Relaxed structures: Pm-3m LaB6(111) on Cmcm NiB(010)

3 cells of LaB6(111) on 10 of NiB(010), with [10-1] along [100]; the film is strained by −0.9% and −2.9% in the plane and +1.4% along its normal. The learned potential PET-MAD placed the film on the substrate, for up to three pairs of terminations. DFT then relaxed up to 6 Å on each side of the interface, with the rest of the substrate held and the rest of the film rigid, and the same atoms of each slab alone.

The interface (150 B, 15 La and 60 Ni atoms), relaxed in r2SCAN+rVV10:
225
Lattice="-5.8159 0 0 -2.9079 -14.795 0 0 0 35.84" pbc="T T F"
Ni -5.814 -14.054 7.139
Ni -2.906 -14.054 7.139
Ni -5.814 -11.095 7.139
Ni -2.906 -11.095 7.139
Ni -5.814 -8.136 7.139
Ni -2.906 -8.136 7.139
Ni -5.814 -5.177 7.139
Ni -2.906 -5.177 7.139
Ni -5.814 -2.218 7.139
Ni -2.906 -2.218 7.139
B -7.269 -12.575 7.55
B -4.361 -12.575 7.55
B -7.269 -9.616 7.55
B -4.361 -9.616 7.55
B -4.362 -6.657 7.55
B -1.453 -6.657 7.55
B -4.362 -3.698 7.55
B -1.454 -3.698 7.55
B -4.362 -0.739 7.55
B -1.454 -0.739 7.55
B -7.269 -14.054 8.578
B -4.361 -14.054 8.578
B -7.269 -11.095 8.578
B -4.361 -11.095 8.578
B -7.269 -8.136 8.578
B -4.361 -8.136 8.578
B -4.361 -5.177 8.578
B -1.453 -5.177 8.578
B -4.361 -2.218 8.578
B -1.453 -2.218 8.578
Ni -5.817 -12.575 9.187
Ni -2.91 -12.575 9.187
Ni -5.817 -9.616 9.187
Ni -2.91 -9.616 9.187
Ni -5.817 -6.657 9.187
Ni -2.91 -6.657 9.187
Ni -5.817 -3.698 9.187
Ni -2.91 -3.698 9.187
Ni -5.817 -0.739 9.187
Ni -2.91 -0.739 9.187
Ni -7.272 -14.055 10.674
Ni -4.364 -14.055 10.674
Ni -7.272 -11.096 10.674
Ni -4.364 -11.096 10.674
Ni -7.272 -8.137 10.674
Ni -4.364 -8.137 10.674
Ni -4.364 -5.178 10.674
Ni -1.456 -5.178 10.674
Ni -4.364 -2.219 10.674
Ni -1.456 -2.219 10.674
B -5.816 -12.576 11.236
B -2.908 -12.576 11.236
B -5.816 -9.617 11.236
B -2.908 -9.617 11.236
B -5.816 -6.658 11.236
B -2.908 -6.658 11.236
B -5.816 -3.699 11.236
B -2.908 -3.699 11.236
B -5.816 -0.74 11.236
B -2.908 -0.74 11.236
B -5.823 -14.055 12.241
B -2.903 -14.055 12.24
B -5.833 -11.096 12.235
B -2.894 -11.096 12.235
B -5.822 -8.134 12.236
B -2.904 -8.134 12.236
B -5.82 -2.225 12.241
B -2.905 -2.225 12.241
B -5.83 -5.181 12.273
B -2.895 -5.18 12.273
Ni -7.271 -12.563 12.812
Ni -4.362 -12.557 12.794
Ni -7.27 -9.611 12.817
Ni -4.362 -9.642 12.77
Ni -4.362 -6.636 12.813
Ni -1.454 -6.648 12.751
Ni -4.362 -3.71 12.811
Ni -1.454 -3.733 12.838
Ni -1.454 -0.757 12.803
Ni -4.362 -0.749 12.823
Ni -5.876 -14.032 14.277
Ni -2.848 -14.03 14.277
Ni -5.884 -11.095 14.318
Ni -2.842 -11.095 14.318
Ni -5.854 -8.135 14.273
Ni -2.871 -8.136 14.273
Ni -5.847 -2.242 14.296
Ni -2.875 -2.242 14.296
Ni -5.907 -5.213 14.408
Ni -2.818 -5.211 14.405
B -4.363 -9.689 14.75
B -4.363 -12.558 14.828
B -4.36 -6.622 14.831
B -1.453 -0.746 14.822
B -7.27 -12.597 14.944
B -4.362 -3.713 14.856
B -1.454 -3.736 15.045
B -4.363 -0.632 14.981
B -7.27 -9.56 15.079
B -4.362 -8.23 15.648
B -4.363 -14.027 15.731
B -4.363 -11.112 15.815
B -4.362 -2.116 15.788
B -7.27 -7.983 15.909
B -1.455 -6.253 15.909
B -4.36 -5.18 15.883
B -1.453 -2.214 15.975
B -7.27 -11.138 16.059
B -7.269 -14.109 16.413
Ni -5.733 -12.592 16.404
Ni -2.991 -12.591 16.402
Ni -5.677 -9.609 16.378
Ni -3.047 -9.61 16.377
Ni -5.649 -3.526 16.432
Ni -3.076 -3.523 16.433
Ni -5.935 -0.664 16.368
Ni -2.789 -0.666 16.366
Ni -3.199 -6.951 16.536
Ni -5.524 -6.945 16.532
B -1.456 -4.823 16.798
B -7.271 -12.12 17.926
B -1.455 -2.372 17.87
B -8.14 -13.709 18.027
B -6.402 -13.709 18.027
B -5.246 -8.64 18.202
B -3.479 -8.639 18.199
B -6.434 -3.963 18.223
B -2.291 -3.964 18.223
B -4.364 -7.196 18.259
La -4.364 -11.45 18.816
La -4.363 -1.719 18.792
La -1.454 -6.639 18.965
B -1.456 -1.078 19.049
B -5.252 -14.352 19.1
B -3.474 -14.351 19.101
B -7.271 -10.896 19.137
B -6.398 -9.362 19.189
B -2.328 -9.363 19.188
B -4.363 -5.954 19.315
B -5.25 -4.478 19.29
B -3.475 -4.478 19.291
B -4.363 -13.858 20.565
B -6.391 -10.428 20.609
B -2.337 -10.428 20.61
B -2.332 -0.575 20.559
B -0.579 -0.576 20.558
B -7.272 -8.937 20.684
B -5.23 -5.462 20.748
B -3.496 -5.462 20.747
B -4.363 -3.959 20.7
La -7.269 -13.208 21.035
La -4.36 -8.265 21.115
La -1.454 -3.344 21.125
B -4.364 -12.58 21.632
B -5.241 -11.061 21.631
B -3.487 -11.06 21.63
B -5.246 -1.168 21.626
B -3.482 -1.167 21.625
B -7.272 -7.635 21.698
B -6.397 -6.114 21.706
B -2.33 -6.114 21.706
B -4.363 -2.664 21.68
B -5.244 -12.055 23.074
B -3.484 -12.054 23.072
B -4.365 -10.545 23.071
B -6.399 -7.116 23.123
B -2.329 -7.116 23.125
B -1.456 -5.617 23.123
B -5.246 -2.154 23.089
B -3.482 -2.154 23.087
B -4.365 -0.652 23.066
La -7.272 -9.885 23.601
La -4.364 -4.953 23.601
La -1.456 -0.021 23.601
B -7.273 -14.173 24.096
B -8.129 -12.664 24.084
B -6.415 -12.668 24.084
B -4.365 -9.241 24.096
B -5.221 -7.733 24.084
B -3.507 -7.736 24.084
B -1.457 -4.309 24.096
B -2.313 -2.801 24.084
B -0.599 -2.804 24.084
B -8.147 -13.667 25.537
B -6.4 -13.667 25.538
B -7.274 -12.17 25.538
B -5.239 -8.735 25.537
B -3.492 -8.736 25.538
B -4.366 -7.239 25.538
B -6.4 -3.804 25.538
B -2.331 -3.804 25.537
B -1.458 -2.307 25.538
La -4.36 -11.528 26.003
La -1.452 -6.596 26.003
La -4.36 -1.664 26.003
B -5.23 -14.308 26.533
B -3.501 -14.309 26.531
B -7.272 -10.86 26.54
B -6.409 -9.377 26.531
B -2.322 -9.376 26.533
B -4.364 -5.928 26.54
B -5.23 -4.444 26.533
B -3.501 -4.445 26.531
B -1.456 -0.996 26.54
B -4.364 -13.821 28.012
B -6.416 -10.355 28.016
B -2.311 -10.354 28.017
B -7.271 -8.889 28.012
B -5.219 -5.423 28.017
B -3.507 -5.423 28.016
B -4.364 -3.958 28.012
B -2.311 -0.491 28.017
B -0.6 -0.491 28.016
La -7.278 -13.155 28.367
La -4.37 -8.223 28.367
La -1.462 -3.291 28.367
B -4.361 -12.416 28.793
B -5.166 -11.035 28.789
B -3.559 -11.034 28.796
B -7.269 -7.484 28.793
B -6.467 -6.102 28.796
B -2.258 -6.103 28.789
B -4.361 -2.553 28.793
B -5.166 -1.172 28.789
B -3.559 -1.17 28.796

The strained slab of Pm-3m LaB6(111) alone (90 B and 15 La atoms), relaxed in r2SCAN+rVV10:
105
Lattice="-5.8159 0 0 -2.9079 -14.795 0 0 0 24" pbc="T T F"
B -8.065 -13.746 6.762
B -6.457 -13.746 6.756
B -7.26 -12.358 6.758
B -5.157 -8.815 6.762
B -3.549 -8.814 6.756
B -4.352 -7.426 6.758
B -6.456 -3.882 6.756
B -2.249 -3.883 6.762
B -1.444 -2.495 6.758
La -4.358 -11.616 7.228
La -1.449 -6.684 7.228
La -4.357 -1.753 7.228
B -5.218 -14.416 7.577
B -3.488 -14.414 7.583
B -7.263 -10.973 7.593
B -6.396 -9.482 7.583
B -2.31 -9.484 7.577
B -4.355 -6.041 7.593
B -5.218 -4.553 7.577
B -3.488 -4.551 7.583
B -1.447 -1.109 7.593
B -4.357 -13.903 9.042
B -6.39 -10.471 9.048
B -2.324 -10.47 9.047
B -7.265 -8.971 9.042
B -5.232 -5.538 9.048
B -3.482 -5.539 9.048
B -4.357 -4.039 9.041
B -2.324 -0.607 9.047
B -0.574 -0.608 9.048
La -7.265 -13.249 9.609
La -4.357 -8.317 9.609
La -1.449 -3.385 9.609
B -4.358 -12.609 10.065
B -5.234 -11.101 10.058
B -3.481 -11.099 10.057
B -7.266 -7.678 10.065
B -6.389 -6.167 10.057
B -2.326 -6.169 10.058
B -4.357 -2.746 10.065
B -5.234 -1.237 10.058
B -3.481 -1.236 10.057
B -5.234 -12.099 11.502
B -3.481 -12.098 11.5
B -4.358 -10.597 11.496
B -6.389 -7.166 11.5
B -2.326 -7.167 11.502
B -1.45 -5.665 11.496
B -5.234 -2.236 11.502
B -3.481 -2.234 11.5
B -4.358 -0.733 11.496
La -7.266 -9.942 12.011
La -4.358 -5.011 12.011
La -1.45 -0.079 12.011
B -7.267 -14.23 12.507
B -8.123 -12.722 12.494
B -6.409 -12.725 12.494
B -4.359 -9.299 12.507
B -5.215 -7.79 12.494
B -3.501 -7.794 12.494
B -1.451 -4.367 12.507
B -2.307 -2.859 12.494
B -0.593 -2.862 12.494
B -8.141 -13.725 13.947
B -6.394 -13.725 13.948
B -7.268 -12.228 13.948
B -5.233 -8.793 13.947
B -3.486 -8.793 13.948
B -4.36 -7.296 13.948
B -6.394 -3.862 13.948
B -2.325 -3.861 13.947
B -1.452 -2.365 13.948
La -4.354 -11.585 14.414
La -1.446 -6.654 14.414
La -4.354 -1.722 14.414
B -5.224 -14.365 14.944
B -3.495 -14.366 14.942
B -6.403 -9.435 14.942
B -2.316 -9.434 14.944
B -5.224 -4.502 14.944
B -3.495 -4.503 14.942
B -7.266 -10.917 14.95
B -4.358 -5.985 14.95
B -1.45 -1.054 14.95
B -4.358 -13.879 16.422
B -6.41 -10.412 16.427
B -2.305 -10.412 16.427
B -7.266 -8.947 16.422
B -5.213 -5.48 16.427
B -3.502 -5.481 16.427
B -4.358 -4.016 16.422
B -2.305 -0.549 16.427
B -0.594 -0.549 16.427
La -7.272 -13.212 16.778
La -4.364 -8.281 16.778
La -1.456 -3.349 16.778
B -4.354 -12.474 17.203
B -5.16 -11.093 17.199
B -3.553 -11.091 17.207
B -7.263 -7.542 17.203
B -6.461 -6.159 17.207
B -2.252 -6.161 17.199
B -4.354 -2.61 17.203
B -5.16 -1.229 17.199
B -3.553 -1.228 17.207
